Relaxed surfaces of WO2 (Pnma)

Miller indices refer to the conventional cell with roughly a = 9.7 Å, b = 8.4 Å, c = 4.8 Å. A slab's termination, or an adsorbate's site, needn't be the most stable one. Unless it was free, the lattice is the bulk crystal's, which may come from another functional.

A (011) slab with OH added as an adsorbate (1 H, 49 O and 24 W atoms, net moment 1 μB), relaxed in r2SCAN with the first 20 atoms held:
74
Lattice="0 9.6863 0 -9.6987 0 0 0 0 23.5154" pbc="T T F"
O -8.802 6.655 6.015
O -3.956 7.878 6.015
O -2.631 5.565 6.564
O -7.48 8.966 6.563
W -0.746 6.133 6.947
W -5.599 8.401 6.949
O -2.61 0.425 7.184
O -7.457 4.421 7.181
W -4.215 6.267 7.35
W -9.065 8.264 7.351
O -6.218 6.7 7.485
O -1.37 7.834 7.482
O -6.218 1.903 7.834
O -1.375 2.941 7.837
W -8.103 5.97 7.928
W -3.255 8.56 7.928
O -9.673 0.37 8.369
O -4.824 4.477 8.373
O -0.192 5.208 8.493
O -5.045 9.316 8.5
W -1.74 1.323 8.822
W -6.588 3.525 8.824
O -3.509 6.815 9.021
O -8.358 7.717 9.023
O -3.656 1.937 9.288
O -8.502 2.9 9.265
W -5.56 1.357 9.582
W -0.701 3.492 9.578
O -7.253 5.276 9.659
O -2.406 9.257 9.658
O -7.35 0.44 9.973
O -2.495 4.399 9.975
W -9.262 1.277 10.096
W -4.415 3.567 10.105
O -1.107 6.8 10.298
O -5.965 7.738 10.298
O -1.36 1.942 10.72
O -6.216 2.907 10.725
W -2.916 6.135 10.894
W -7.769 8.398 10.905
O -4.83 5.292 11.039
O -9.684 9.24 11.041
O -4.981 0.463 11.399
O -0.052 4.405 11.356
W -1.79 8.339 11.44
W -6.628 6.196 11.46
O -3.687 7.751 11.736
O -8.526 6.781 11.753
O -8.643 1.965 11.949
O -3.834 2.855 11.979
W -0.744 6.148 12.194
W -5.592 8.371 12.195
O -2.381 0.352 12.534
O -7.137 4.519 12.592
O -2.5 5.201 12.617
O -7.361 9.317 12.646
W -4.164 1.168 13.137
W -8.906 3.669 13.073
O -5.949 6.764 13.19
O -1.108 7.766 13.176
O -1.11 2.933 13.495
W -8.018 1.353 13.638
W -3.102 3.458 13.614
O -6.054 1.889 13.839
O -9.621 5.204 13.819
O -4.743 9.266 13.854
W -1.827 1.28 14.076
W -6.603 3.729 14.239
O -9.577 0.656 14.322
O -4.653 4.234 14.279
O -3.418 1.872 15.016
O -8.241 2.863 14.98
O -6.785 4.83 15.747
H -6.022 5.41 15.874

A (011) slab with O added as an adsorbate (49 O and 24 W atoms), relaxed in r2SCAN with the first 20 atoms held:
73
Lattice="0 9.6863 0 -9.6987 0 0 0 0 23.5154" pbc="T T F"
O -8.802 6.655 6.015
O -3.956 7.878 6.015
O -2.631 5.565 6.564
O -7.48 8.966 6.563
W -0.746 6.133 6.947
W -5.599 8.401 6.949
O -2.61 0.425 7.184
O -7.457 4.421 7.181
W -4.215 6.267 7.35
W -9.065 8.264 7.351
O -6.218 6.7 7.485
O -1.37 7.834 7.482
O -6.218 1.903 7.834
O -1.375 2.941 7.837
W -8.103 5.97 7.928
W -3.255 8.56 7.928
O -9.673 0.37 8.369
O -4.824 4.477 8.373
O -0.192 5.208 8.493
O -5.045 9.316 8.5
W -1.739 1.318 8.822
W -6.589 3.522 8.823
O -3.513 6.815 9.023
O -8.353 7.719 9.021
O -3.653 1.945 9.267
O -8.507 2.906 9.292
W -5.552 1.355 9.576
W -0.711 3.486 9.583
O -7.255 5.275 9.658
O -2.404 9.256 9.659
O -7.346 0.451 9.98
O -2.503 4.402 9.971
W -9.268 1.276 10.11
W -4.414 3.567 10.096
O -1.118 6.784 10.283
O -5.956 7.736 10.307
O -1.374 1.931 10.723
O -6.21 2.901 10.722
W -2.92 6.13 10.9
W -7.764 8.405 10.902
O -4.838 5.288 11.042
O -9.682 9.237 11.034
O -4.892 0.438 11.345
O -0.138 4.369 11.403
W -6.641 6.195 11.443
W -1.788 8.325 11.45
O -8.535 6.781 11.727
O -3.681 7.742 11.757
O -3.786 2.883 11.949
O -8.703 1.975 12.009
W -0.736 6.157 12.182
W -5.597 8.392 12.201
O -7.248 4.499 12.529
O -2.297 0.272 12.624
O -2.504 5.207 12.641
O -7.351 9.337 12.632
W -4.018 1.182 13.037
W -9.043 3.671 13.148
O -5.957 6.763 13.179
O -1.067 7.769 13.163
O -5.941 1.942 13.433
W -7.917 1.424 13.64
W -3.103 3.492 13.63
O -1.231 2.952 13.839
O -9.582 5.277 13.845
O -4.778 9.374 13.81
W -6.65 3.583 14.053
O -4.692 4.123 14.34
O -9.482 0.686 14.392
W -1.702 0.864 14.368
O -3.255 1.959 14.949
O -8.225 3 15.025
O -2.077 9.349 15.488

A (011) slab with O2H added as an adsorbate (1 H, 50 O and 24 W atoms, net moment 1 μB), relaxed in r2SCAN with the first 20 atoms held:
75
Lattice="0 9.6863 0 -9.6987 0 0 0 0 23.5154" pbc="T T F"
O -8.802 6.655 6.015
O -3.956 7.878 6.015
O -2.631 5.565 6.564
O -7.48 8.966 6.563
W -0.746 6.133 6.947
W -5.599 8.401 6.949
O -2.61 0.425 7.184
O -7.457 4.421 7.181
W -4.215 6.267 7.35
W -9.065 8.264 7.351
O -6.218 6.7 7.485
O -1.37 7.834 7.482
O -6.218 1.903 7.834
O -1.375 2.941 7.837
W -8.103 5.97 7.928
W -3.255 8.56 7.928
O -9.673 0.37 8.369
O -4.824 4.477 8.373
O -0.192 5.208 8.493
O -5.045 9.316 8.5
W -1.739 1.318 8.823
W -6.589 3.521 8.823
O -3.513 6.815 9.024
O -8.356 7.717 9.021
O -3.653 1.943 9.269
O -8.507 2.906 9.285
W -5.553 1.354 9.578
W -0.709 3.489 9.582
O -7.257 5.274 9.658
O -2.404 9.257 9.659
O -7.346 0.448 9.977
O -2.502 4.406 9.97
W -9.266 1.277 10.106
W -4.412 3.567 10.096
O -1.118 6.79 10.294
O -5.96 7.732 10.303
O -1.37 1.936 10.723
O -6.209 2.902 10.723
W -2.922 6.131 10.903
W -7.767 8.401 10.899
O -4.837 5.288 11.043
O -9.682 9.238 11.038
O -4.902 0.438 11.358
O -0.129 4.381 11.396
W -6.641 6.191 11.442
W -1.783 8.33 11.457
O -8.536 6.783 11.738
O -3.682 7.748 11.749
O -3.787 2.877 11.945
O -8.688 1.988 11.985
W -0.744 6.16 12.192
W -5.596 8.382 12.199
O -7.231 4.5 12.533
O -2.288 0.311 12.606
O -2.513 5.208 12.641
O -7.352 9.332 12.624
W -4.053 1.178 13.066
W -9.015 3.681 13.137
O -5.959 6.762 13.179
O -1.105 7.764 13.184
O -5.952 1.919 13.485
W -7.944 1.397 13.621
W -3.16 3.483 13.637
O -1.207 2.956 13.828
O -4.778 9.335 13.819
O -9.593 5.268 13.855
W -6.668 3.57 14.071
O -9.507 0.65 14.297
W -1.731 1.094 14.25
O -4.716 4.184 14.328
O -3.378 1.974 14.978
O -8.258 2.987 15.017
O -2.014 9.685 15.757
O -0.925 8.861 16.259
H -1.434 8.364 16.915

A (011) slab with O2H added as an adsorbate (1 H, 50 O and 24 W atoms, net moment 1 μB), relaxed in r2SCAN with the first 20 atoms held:
75
Lattice="0 9.6863 0 -9.6987 0 0 0 0 23.5154" pbc="T T F"
O -8.802 6.655 6.015
O -3.956 7.878 6.015
O -2.631 5.565 6.564
O -7.48 8.966 6.563
W -0.746 6.133 6.947
W -5.599 8.401 6.949
O -2.61 0.425 7.184
O -7.457 4.421 7.181
W -4.215 6.267 7.35
W -9.065 8.264 7.351
O -6.218 6.7 7.485
O -1.37 7.834 7.482
O -6.218 1.903 7.834
O -1.375 2.941 7.837
W -8.103 5.97 7.928
W -3.255 8.56 7.928
O -9.673 0.37 8.369
O -4.824 4.477 8.373
O -0.192 5.208 8.493
O -5.045 9.316 8.5
W -1.739 1.319 8.823
W -6.589 3.52 8.822
O -3.511 6.816 9.023
O -8.357 7.716 9.021
O -3.653 1.943 9.27
O -8.508 2.907 9.28
W -5.552 1.353 9.58
W -0.709 3.49 9.582
O -7.258 5.272 9.659
O -2.405 9.258 9.659
O -7.344 0.445 9.975
O -2.503 4.409 9.974
W -9.265 1.278 10.104
W -4.412 3.567 10.097
O -1.116 6.797 10.299
O -5.96 7.726 10.3
O -1.368 1.936 10.723
O -6.209 2.902 10.723
W -2.921 6.138 10.902
W -7.766 8.396 10.894
O -4.835 5.288 11.044
O -9.679 9.239 11.039
O -4.9 0.437 11.368
O -0.14 4.382 11.4
W -6.643 6.188 11.444
W -1.78 8.341 11.462
O -8.538 6.783 11.74
O -3.681 7.753 11.746
O -3.786 2.868 11.946
O -8.678 2 11.963
W -0.745 6.166 12.196
W -5.595 8.378 12.195
O -7.247 4.493 12.535
O -2.277 0.329 12.609
O -2.517 5.217 12.643
O -7.349 9.327 12.615
W -4.05 1.169 13.087
W -9.029 3.671 13.138
O -5.965 6.761 13.18
O -1.124 7.764 13.196
O -5.967 1.908 13.501
W -7.968 1.378 13.604
W -3.189 3.513 13.627
O -4.772 9.321 13.828
O -1.238 2.969 13.871
O -9.599 5.264 13.858
W -6.691 3.56 14.073
O -9.543 0.597 14.183
W -1.769 1.129 14.283
O -4.745 4.212 14.313
O -3.439 2.014 14.985
O -8.282 2.951 15.011
O -1.99 9.678 15.848
O -1.359 1.172 16.446
H -2.14 1.601 16.843

A (011) slab with O2H added as an adsorbate (1 H, 50 O and 24 W atoms, net moment 1 μB), relaxed in r2SCAN with the first 20 atoms held:
75
Lattice="0 9.6863 0 -9.6987 0 0 0 0 23.5154" pbc="T T F"
O -8.802 6.655 6.015
O -3.956 7.878 6.015
O -2.631 5.565 6.564
O -7.48 8.966 6.563
W -0.746 6.133 6.947
W -5.599 8.401 6.949
O -2.61 0.425 7.184
O -7.457 4.421 7.181
W -4.215 6.267 7.35
W -9.065 8.264 7.351
O -6.218 6.7 7.485
O -1.37 7.834 7.482
O -6.218 1.903 7.834
O -1.375 2.941 7.837
W -8.103 5.97 7.928
W -3.255 8.56 7.928
O -9.673 0.37 8.369
O -4.824 4.477 8.373
O -0.192 5.208 8.493
O -5.045 9.316 8.5
W -1.739 1.318 8.824
W -6.588 3.521 8.823
O -3.514 6.818 9.023
O -8.354 7.717 9.02
O -3.652 1.942 9.271
O -8.507 2.905 9.278
W -5.552 1.354 9.579
W -0.709 3.489 9.577
O -7.257 5.273 9.657
O -2.402 9.254 9.667
O -7.344 0.447 9.975
O -2.501 4.414 9.972
W -9.264 1.278 10.105
W -4.41 3.568 10.097
O -1.12 6.809 10.29
O -5.954 7.728 10.3
O -1.366 1.94 10.721
O -6.207 2.903 10.723
W -2.92 6.143 10.904
W -7.763 8.397 10.893
O -4.832 5.291 11.042
O -9.679 9.24 11.043
O -4.901 0.437 11.362
O -0.128 4.385 11.385
W -6.637 6.189 11.443
W -1.778 8.347 11.47
O -8.533 6.777 11.728
O -3.673 7.755 11.763
O -3.787 2.874 11.946
O -8.677 1.995 11.965
W -0.738 6.15 12.177
W -5.598 8.385 12.197
O -7.237 4.495 12.537
O -2.29 0.353 12.603
O -2.505 5.217 12.637
O -7.353 9.324 12.618
W -4.058 1.175 13.081
W -9.021 3.667 13.13
O -5.963 6.766 13.18
O -1.064 7.748 13.195
O -5.973 1.914 13.498
W -7.969 1.378 13.61
W -3.181 3.497 13.632
O -1.217 2.937 13.811
O -9.607 5.257 13.847
O -4.788 9.331 13.823
W -6.691 3.562 14.078
O -9.533 0.598 14.218
W -1.783 1.134 14.305
O -4.746 4.212 14.283
H -1.271 8.419 14.89
O -3.439 2.021 14.996
O -8.293 2.959 15.006
O -2.097 8.895 15.17
O -1.741 0.289 16.075

A (011) slab with O2H added as an adsorbate (1 H, 50 O and 24 W atoms, net moment 1 μB), relaxed in r2SCAN with the first 20 atoms held:
75
Lattice="0 9.6863 0 -9.6987 0 0 0 0 23.5154" pbc="T T F"
O -8.802 6.655 6.015
O -3.956 7.878 6.015
O -2.631 5.565 6.564
O -7.48 8.966 6.563
W -0.746 6.133 6.947
W -5.599 8.401 6.949
O -2.61 0.425 7.184
O -7.457 4.421 7.181
W -4.215 6.267 7.35
W -9.065 8.264 7.351
O -6.218 6.7 7.485
O -1.37 7.834 7.482
O -6.218 1.903 7.834
O -1.375 2.941 7.837
W -8.103 5.97 7.928
W -3.255 8.56 7.928
O -9.673 0.37 8.369
O -4.824 4.477 8.373
O -0.192 5.208 8.493
O -5.045 9.316 8.5
W -1.739 1.322 8.821
W -6.587 3.524 8.823
O -3.51 6.814 9.021
O -8.36 7.717 9.023
O -3.656 1.937 9.288
O -8.501 2.901 9.265
W -5.559 1.357 9.581
W -0.701 3.492 9.577
O -7.25 5.28 9.661
O -2.408 9.257 9.658
O -7.351 0.438 9.969
O -2.497 4.397 9.975
W -9.261 1.277 10.096
W -4.414 3.565 10.108
O -1.108 6.797 10.298
O -5.967 7.74 10.296
O -1.359 1.942 10.72
O -6.217 2.905 10.725
W -2.917 6.131 10.896
W -7.772 8.401 10.906
O -4.833 5.291 11.045
O -9.685 9.239 11.038
O -4.984 0.459 11.396
O -0.056 4.401 11.351
W -1.791 8.336 11.439
W -6.63 6.196 11.453
O -8.526 6.779 11.746
O -3.688 7.749 11.736
O -8.637 1.96 11.949
O -3.831 2.852 11.984
W -0.747 6.145 12.195
W -5.591 8.376 12.19
O -2.377 0.349 12.533
O -7.149 4.523 12.576
O -2.499 5.197 12.621
O -7.359 9.321 12.64
W -4.161 1.164 13.138
W -8.913 3.664 13.064
O -5.958 6.771 13.2
O -1.106 7.766 13.174
O -1.103 2.921 13.489
W -8 1.369 13.643
W -3.093 3.446 13.624
O -6.045 1.881 13.817
O -9.626 5.199 13.812
O -4.735 9.255 13.848
W -1.816 1.27 14.077
W -6.586 3.759 14.222
O -9.558 0.667 14.326
O -4.657 4.198 14.292
O -3.411 1.858 15.014
O -8.217 2.888 14.979
H -5.805 6.422 15.021
O -6.907 4.997 15.6
O -5.934 6.014 15.907

A (011) slab with O2H added as an adsorbate (1 H, 50 O and 24 W atoms, net moment 1 μB), relaxed in r2SCAN with the first 20 atoms held:
75
Lattice="0 9.6863 0 -9.6987 0 0 0 0 23.5154" pbc="T T F"
O -8.802 6.655 6.015
O -3.956 7.878 6.015
O -2.631 5.565 6.564
O -7.48 8.966 6.563
W -0.746 6.133 6.947
W -5.599 8.401 6.949
O -2.61 0.425 7.184
O -7.457 4.421 7.181
W -4.215 6.267 7.35
W -9.065 8.264 7.351
O -6.218 6.7 7.485
O -1.37 7.834 7.482
O -6.218 1.903 7.834
O -1.375 2.941 7.837
W -8.103 5.97 7.928
W -3.255 8.56 7.928
O -9.673 0.37 8.369
O -4.824 4.477 8.373
O -0.192 5.208 8.493
O -5.045 9.316 8.5
W -1.74 1.318 8.825
W -6.588 3.521 8.823
O -3.515 6.817 9.024
O -8.354 7.717 9.02
O -3.653 1.943 9.271
O -8.507 2.906 9.281
W -5.552 1.355 9.58
W -0.71 3.489 9.577
O -7.256 5.273 9.657
O -2.403 9.255 9.667
O -7.344 0.447 9.976
O -2.502 4.413 9.974
W -9.265 1.278 10.104
W -4.411 3.568 10.097
O -1.122 6.81 10.29
O -5.955 7.73 10.304
O -1.367 1.94 10.721
O -6.209 2.903 10.723
W -2.922 6.144 10.904
W -7.765 8.398 10.894
O -4.834 5.29 11.044
O -9.681 9.24 11.041
O -4.902 0.438 11.366
O -0.129 4.384 11.387
W -6.639 6.189 11.444
W -1.781 8.347 11.472
O -8.534 6.778 11.731
O -3.676 7.756 11.766
O -3.791 2.872 11.948
O -8.683 1.991 11.97
W -0.739 6.15 12.176
W -5.6 8.384 12.201
O -7.241 4.494 12.537
O -2.292 0.352 12.608
O -2.507 5.219 12.638
O -7.357 9.324 12.62
W -4.059 1.175 13.085
W -9.026 3.667 13.132
O -5.966 6.764 13.182
O -1.064 7.748 13.193
O -5.978 1.914 13.501
W -7.973 1.38 13.615
W -3.188 3.504 13.632
O -1.225 2.941 13.816
O -9.609 5.259 13.847
O -4.791 9.334 13.829
W -6.695 3.563 14.079
O -9.536 0.601 14.236
W -1.786 1.137 14.311
O -4.753 4.217 14.285
O -3.44 2.035 14.999
O -8.296 2.962 15.01
H -1.208 8.441 14.954
O -2.058 8.891 15.183
O -1.771 0.306 16.085

A (011) slab with OH added as an adsorbate (1 H, 49 O and 24 W atoms, net moment 1 μB), relaxed in r2SCAN with the first 20 atoms held:
74
Lattice="0 9.6863 0 -9.6987 0 0 0 0 23.5154" pbc="T T F"
O -8.802 6.655 6.015
O -3.956 7.878 6.015
O -2.631 5.565 6.564
O -7.48 8.966 6.563
W -0.746 6.133 6.947
W -5.599 8.401 6.949
O -2.61 0.425 7.184
O -7.457 4.421 7.181
W -4.215 6.267 7.35
W -9.065 8.264 7.351
O -6.218 6.7 7.485
O -1.37 7.834 7.482
O -6.218 1.903 7.834
O -1.375 2.941 7.837
W -8.103 5.97 7.928
W -3.255 8.56 7.928
O -9.673 0.37 8.369
O -4.824 4.477 8.373
O -0.192 5.208 8.493
O -5.045 9.316 8.5
W -1.741 1.322 8.814
W -6.572 3.528 8.821
O -3.516 6.817 9.025
O -8.363 7.717 9.023
O -3.652 1.946 9.283
O -8.503 2.912 9.265
W -5.551 1.356 9.58
W -0.705 3.498 9.574
O -7.253 5.279 9.659
O -2.408 9.263 9.654
O -7.351 0.444 9.962
O -2.501 4.406 10
W -9.26 1.283 10.084
W -4.41 3.552 10.145
O -1.134 6.812 10.288
O -5.971 7.751 10.3
O -1.363 1.942 10.702
O -6.225 2.898 10.722
W -2.932 6.139 10.911
W -7.778 8.413 10.902
O -4.843 5.302 11.044
O -9.69 9.249 11.031
O -0.089 4.43 11.333
O -4.937 0.454 11.364
W -6.637 6.206 11.44
W -1.796 8.356 11.44
O -8.537 6.792 11.74
O -3.693 7.767 11.737
O -8.634 1.965 11.939
O -3.835 2.889 12.021
W -0.759 6.187 12.185
W -5.606 8.394 12.196
O -2.319 0.373 12.541
O -7.194 4.504 12.533
O -7.38 9.331 12.637
O -2.511 5.265 12.673
W -8.991 3.692 13.037
W -4.073 1.196 13.076
O -5.966 6.778 13.18
O -1.118 7.799 13.178
O -1.129 2.879 13.255
W -8.001 1.412 13.626
O -5.996 1.882 13.557
W -3.082 3.572 13.794
O -9.641 5.237 13.824
O -4.747 9.326 13.804
W -1.747 1.33 14.073
W -6.652 3.569 14.067
O -4.822 4.139 14.314
O -9.576 0.71 14.413
O -3.352 1.84 15.02
O -8.296 3.033 14.97
H -1.467 4.926 15.128
O -2.145 4.252 15.3

A (011) slab with OH added as an adsorbate (1 H, 49 O and 24 W atoms, net moment 1 μB), relaxed in r2SCAN with the first 20 atoms held:
74
Lattice="0 9.6863 0 -9.6987 0 0 0 0 23.5154" pbc="T T F"
O -8.802 6.655 6.015
O -3.956 7.878 6.015
O -2.631 5.565 6.564
O -7.48 8.966 6.563
W -0.746 6.133 6.947
W -5.599 8.401 6.949
O -2.61 0.425 7.184
O -7.457 4.421 7.181
W -4.215 6.267 7.35
W -9.065 8.264 7.351
O -6.218 6.7 7.485
O -1.37 7.834 7.482
O -6.218 1.903 7.834
O -1.375 2.941 7.837
W -8.103 5.97 7.928
W -3.255 8.56 7.928
O -9.673 0.37 8.369
O -4.824 4.477 8.373
O -0.192 5.208 8.493
O -5.045 9.316 8.5
W -1.745 1.321 8.818
W -6.573 3.528 8.824
O -3.511 6.812 9.026
O -8.357 7.719 9.022
O -3.652 1.947 9.299
O -8.504 2.91 9.254
W -5.552 1.362 9.586
W -0.708 3.491 9.564
O -7.247 5.288 9.658
O -2.411 9.26 9.66
O -7.348 0.451 9.955
O -2.495 4.401 10.008
W -9.263 1.28 10.076
W -4.41 3.557 10.156
O -1.12 6.814 10.299
O -5.955 7.779 10.295
O -1.358 1.939 10.706
O -6.227 2.906 10.733
W -2.92 6.137 10.918
W -7.769 8.43 10.894
O -9.689 9.251 11.035
O -4.838 5.306 11.05
O -0.052 4.419 11.312
O -4.965 0.479 11.402
W -6.641 6.236 11.427
W -1.795 8.355 11.449
O -8.529 6.811 11.738
O -3.689 7.761 11.75
O -8.61 1.949 11.901
O -3.842 2.883 12.049
W -0.745 6.177 12.189
W -5.593 8.403 12.2
O -7.219 4.599 12.537
O -2.364 0.361 12.552
O -7.365 9.356 12.642
O -2.464 5.24 12.668
W -8.932 3.655 12.964
W -4.094 1.203 13.126
O -1.065 2.84 13.231
O -5.963 6.778 13.177
O -1.093 7.79 13.181
W -7.981 1.405 13.613
W -2.924 3.51 13.786
O -9.622 5.165 13.797
O -4.752 9.309 13.82
O -6.035 1.877 13.877
W -6.443 3.775 14.034
W -1.767 1.316 14.1
O -9.497 0.738 14.397
O -4.707 4.181 14.352
O -8.015 3.022 14.909
O -3.374 1.831 15.022
H -1.421 4.903 15.189
O -2.068 4.195 15.342

A (011) slab with O added as an adsorbate (49 O and 24 W atoms), relaxed in r2SCAN with the first 20 atoms held:
73
Lattice="0 9.6863 0 -9.6987 0 0 0 0 23.5154" pbc="T T F"
O -8.802 6.655 6.015
O -3.956 7.878 6.015
O -2.631 5.565 6.564
O -7.48 8.966 6.563
W -0.746 6.133 6.947
W -5.599 8.401 6.949
O -2.61 0.425 7.184
O -7.457 4.421 7.181
W -4.215 6.267 7.35
W -9.065 8.264 7.351
O -6.218 6.7 7.485
O -1.37 7.834 7.482
O -6.218 1.903 7.834
O -1.375 2.941 7.837
W -8.103 5.97 7.928
W -3.255 8.56 7.928
O -9.673 0.37 8.369
O -4.824 4.477 8.373
O -0.192 5.208 8.493
O -5.045 9.316 8.5
W -1.719 1.316 8.816
W -6.59 3.519 8.819
O -3.521 6.817 9.021
O -8.358 7.717 9.027
O -3.656 1.927 9.266
O -8.502 2.898 9.285
W -5.56 1.348 9.577
W -0.699 3.497 9.573
O -2.4 9.253 9.65
O -7.26 5.268 9.657
O -2.507 4.4 9.949
O -7.356 0.45 10.03
W -4.412 3.554 10.087
W -9.269 1.306 10.17
O -1.124 6.777 10.275
O -5.984 7.718 10.292
O -1.393 1.961 10.709
O -6.21 2.9 10.717
W -2.931 6.11 10.888
W -7.776 8.391 10.918
O -4.841 5.277 11.03
O -9.685 9.229 11.047
O -4.932 0.401 11.328
O -0.09 4.404 11.339
W -6.644 6.165 11.443
W -1.781 8.323 11.416
O -8.542 6.766 11.738
O -3.684 7.735 11.708
O -3.799 2.874 11.949
O -8.748 2.039 12.062
W -0.769 6.156 12.17
W -5.58 8.331 12.184
O -2.285 0.364 12.473
O -7.161 4.471 12.576
O -2.528 5.205 12.62
O -7.349 9.245 12.705
W -4.096 1.127 13.028
W -8.94 3.675 13.051
O -5.931 6.724 13.171
O -1.147 7.756 13.171
O -5.928 1.871 13.394
O -1.147 2.983 13.528
W -3.143 3.401 13.636
O -9.558 5.227 13.769
O -4.701 9.247 13.779
W -7.784 1.088 14.01
W -1.728 1.252 14.011
W -6.597 3.458 14.081
O -9.655 0.584 14.278
O -4.75 4.081 14.418
O -8.418 2.882 14.848
O -3.365 1.797 14.957
O -7.104 0.525 15.448

A (011) slab with O added as an adsorbate (49 O and 24 W atoms), relaxed in r2SCAN with the first 20 atoms held:
73
Lattice="0 9.6863 0 -9.6987 0 0 0 0 23.5154" pbc="T T F"
O -8.802 6.655 6.015
O -3.956 7.878 6.015
O -2.631 5.565 6.564
O -7.48 8.966 6.563
W -0.746 6.133 6.947
W -5.599 8.401 6.949
O -2.61 0.425 7.184
O -7.457 4.421 7.181
W -4.215 6.267 7.35
W -9.065 8.264 7.351
O -6.218 6.7 7.485
O -1.37 7.834 7.482
O -6.218 1.903 7.834
O -1.375 2.941 7.837
W -8.103 5.97 7.928
W -3.255 8.56 7.928
O -9.673 0.37 8.369
O -4.824 4.477 8.373
O -0.192 5.208 8.493
O -5.045 9.316 8.5
W -1.721 1.314 8.819
W -6.598 3.522 8.823
O -3.512 6.814 9.02
O -8.348 7.722 9.028
O -3.659 1.929 9.254
O -8.506 2.893 9.294
W -5.565 1.355 9.567
W -0.701 3.489 9.578
O -7.263 5.268 9.663
O -2.394 9.243 9.652
O -2.505 4.391 9.938
O -7.347 0.457 10.037
W -4.418 3.559 10.075
W -9.271 1.301 10.18
O -1.106 6.748 10.264
O -5.965 7.713 10.297
O -1.398 1.95 10.719
O -6.208 2.903 10.72
W -2.92 6.094 10.874
W -7.756 8.396 10.92
O -4.839 5.273 11.032
O -9.679 9.224 11.053
O -4.899 0.422 11.316
O -0.103 4.377 11.366
W -1.777 8.29 11.411
W -6.644 6.171 11.46
O -8.534 6.777 11.746
O -3.671 7.712 11.704
O -3.784 2.875 11.898
O -8.776 2.047 12.073
W -0.744 6.134 12.163
W -5.56 8.34 12.185
O -2.315 0.25 12.5
O -7.219 4.516 12.61
O -2.501 5.168 12.613
O -7.293 9.269 12.703
W -4.04 1.163 12.963
W -8.946 3.65 13.1
O -5.91 6.734 13.175
O -1.129 7.736 13.164
O -5.844 1.875 13.431
W -3.121 3.433 13.591
O -1.169 2.975 13.838
O -9.57 5.22 13.777
O -4.668 9.297 13.753
W -7.635 1.101 14.03
W -1.545 1.074 13.993
W -6.604 3.48 14.123
O -9.526 0.535 14.243
O -4.649 4.093 14.333
O -3.122 1.82 14.882
O -8.396 2.84 14.861
O -7.008 0.532 15.487

A (011) slab (48 O and 24 W atoms), relaxed in r2SCAN with the first 20 atoms held:
72
Lattice="0 9.6863 0 -9.6987 0 0 0 0 23.5154" pbc="T T F"
O -8.802 6.655 6.015
O -3.956 7.878 6.015
O -2.631 5.565 6.564
O -7.48 8.966 6.563
W -0.746 6.133 6.947
W -5.599 8.401 6.949
O -2.61 0.425 7.184
O -7.457 4.421 7.181
W -4.215 6.267 7.35
W -9.065 8.264 7.351
O -6.218 6.7 7.485
O -1.37 7.834 7.482
O -6.218 1.903 7.834
O -1.375 2.941 7.837
W -8.103 5.97 7.928
W -3.255 8.56 7.928
O -9.673 0.37 8.369
O -4.824 4.477 8.373
O -0.192 5.208 8.493
O -5.045 9.316 8.5
W -1.738 1.323 8.82
W -6.586 3.521 8.821
O -3.518 6.815 9.024
O -8.364 7.717 9.023
O -3.653 1.937 9.283
O -8.503 2.906 9.276
W -5.555 1.351 9.58
W -0.704 3.496 9.58
O -7.255 5.274 9.654
O -2.405 9.257 9.654
O -7.353 0.445 9.977
O -2.503 4.4 9.977
W -9.264 1.282 10.104
W -4.415 3.562 10.105
O -1.128 6.791 10.294
O -5.978 7.738 10.297
O -1.366 1.948 10.718
O -6.216 2.898 10.72
W -2.929 6.126 10.91
W -7.778 8.405 10.911
O -4.841 5.287 11.039
O -9.69 9.242 11.039
O -4.939 0.43 11.36
O -0.089 4.413 11.36
W -6.641 6.191 11.435
W -1.789 8.338 11.434
O -8.54 6.781 11.738
O -3.691 7.751 11.733
O -8.677 1.971 11.991
O -3.825 2.872 11.992
W -0.759 6.167 12.194
W -5.607 8.365 12.195
O -2.299 0.373 12.516
O -7.155 4.48 12.521
O -2.52 5.212 12.643
O -7.369 9.318 12.646
W -4.089 1.127 13.086
W -8.941 3.718 13.086
O -5.969 6.747 13.178
O -1.126 7.784 13.18
O -5.974 1.856 13.524
O -1.127 2.984 13.523
W -7.977 1.424 13.664
W -3.13 3.419 13.667
O -9.589 5.265 13.834
O -4.735 9.262 13.831
W -1.744 1.285 14.067
W -6.597 3.553 14.066
O -9.564 0.72 14.452
O -4.714 4.12 14.453
O -3.389 1.81 15
O -8.244 3.032 14.997

A (011) slab with O2H added as an adsorbate (1 H, 50 O and 24 W atoms, net moment 1 μB), relaxed in r2SCAN with the first 20 atoms held:
75
Lattice="0 9.6863 0 -9.6987 0 0 0 0 23.5154" pbc="T T F"
O -8.802 6.655 6.015
O -3.956 7.878 6.015
O -2.631 5.565 6.564
O -7.48 8.966 6.563
W -0.746 6.133 6.947
W -5.599 8.401 6.949
O -2.61 0.425 7.184
O -7.457 4.421 7.181
W -4.215 6.267 7.35
W -9.065 8.264 7.351
O -6.218 6.7 7.485
O -1.37 7.834 7.482
O -6.218 1.903 7.834
O -1.375 2.941 7.837
W -8.103 5.97 7.928
W -3.255 8.56 7.928
O -9.673 0.37 8.369
O -4.824 4.477 8.373
O -0.192 5.208 8.493
O -5.045 9.316 8.5
W -1.746 1.319 8.818
W -6.576 3.529 8.825
O -3.507 6.812 9.027
O -8.355 7.719 9.022
O -3.654 1.95 9.297
O -8.507 2.909 9.254
W -5.553 1.363 9.582
W -0.712 3.491 9.564
O -7.246 5.288 9.659
O -2.41 9.26 9.664
O -7.346 0.45 9.955
O -2.495 4.405 10.014
W -9.265 1.279 10.074
W -4.412 3.561 10.15
O -1.115 6.815 10.316
O -5.951 7.775 10.296
O -1.361 1.935 10.706
O -6.228 2.906 10.732
W -2.916 6.145 10.928
W -7.767 8.425 10.892
O -9.685 9.249 11.033
O -4.836 5.308 11.052
O -0.049 4.419 11.307
O -4.942 0.477 11.395
W -6.633 6.236 11.436
W -1.788 8.363 11.466
O -8.523 6.808 11.742
O -3.684 7.771 11.761
O -8.616 1.943 11.897
O -3.861 2.891 12.044
W -0.743 6.175 12.203
W -5.588 8.411 12.198
O -2.31 0.363 12.622
O -7.194 4.59 12.553
O -7.364 9.36 12.636
O -2.471 5.25 12.683
W -8.93 3.652 12.951
W -4.043 1.194 13.111
O -1.096 2.855 13.205
O -5.953 6.789 13.181
O -1.073 7.787 13.19
W -7.985 1.389 13.606
W -2.978 3.502 13.783
O -9.585 5.162 13.776
O -4.758 9.328 13.815
O -6.055 1.867 13.902
W -6.448 3.757 14.057
W -1.753 1.388 14.196
O -9.48 0.726 14.408
O -4.71 4.205 14.415
O -8.054 3.033 14.915
O -3.46 1.845 14.998
O -1.927 4.05 15.379
H -0.292 3.157 15.819
O -1.218 2.846 15.862
